Relaxed crystal structures

TaNbC2 (P63/mmc), relaxed in r2SCAN:
{"group": "P6_3/mmc", "cell": {"a": 3.107, "c": 11.191}, "sites": [["Ta", "2a", 0, 0, 0], ["Nb", "2b", 0, 0, 0.25], ["C", "4f", "1/3", "2/3", 0.1198]]}

Hf32C31 (Pm-3m), relaxed in r2SCAN:
{"group": "Pm-3m", "cell": {"a": 9.283}, "sites": [["Hf", "6e", 0.2592, 0, 0], ["Hf", "12h", 0.2517, 0.5, 0], ["Hf", "6f", 0.2503, 0.5, 0.5], ["Hf", "8g", 0.2496, 0.2496, 0.2496], ["C", "3d", 0.5, 0, 0], ["C", "3c", 0, 0.5, 0.5], ["C", "1b", 0.5, 0.5, 0.5], ["C", "12i", 0, 0.2488, 0.2488], ["C", "12j", 0.5, 0.25, 0.25]]}

UTaC2 (R-3m), relaxed in r2SCAN:
{"group": "R-3m", "cell": {"a": 3.245, "c": 17.025}, "sites": [["Ta", "3a", 0, 0, 0], ["U", "3b", 0, 0, 0.5], ["C", "6c", 0, 0, 0.2597]]}

PaTaC2 (R-3m), relaxed in r2SCAN:
{"group": "R-3m", "cell": {"a": 3.304, "c": 16.986}, "sites": [["Ta", "3a", 0, 0, 0], ["Pa", "3b", 0, 0, 0.5], ["C", "6c", 0, 0, 0.2606]]}

PaTaC2 (Pnma), relaxed in r2SCAN:
{"group": "Pnma", "cell": {"a": 5.824, "b": 3.364, "c": 11.241}, "sites": [["Pa", "4c", 0.0837, 0.25, 0.1408], ["Ta", "4c", 0.4146, 0.25, 0.8955], ["C", "4c", 0.1613, 0.25, 0.755], ["C", "4c", 0.2418, 0.25, 0.4924]]}

UTaC2 (Pnma), relaxed in r2SCAN:
{"group": "Pnma", "cell": {"a": 5.768, "b": 3.301, "c": 11.219}, "sites": [["U", "4c", 0.0836, 0.25, 0.141], ["Ta", "4c", 0.4156, 0.25, 0.8958], ["C", "4c", 0.1624, 0.25, 0.7546], ["C", "4c", 0.2471, 0.25, 0.4939]]}

UTaC2 (P63/mmc), relaxed in r2SCAN:
{"group": "P6_3/mmc", "cell": {"a": 3.219, "c": 11.381}, "sites": [["Ta", "2a", 0, 0, 0], ["U", "2d", "1/3", "2/3", 0.75], ["C", "4f", "1/3", "2/3", 0.111]]}
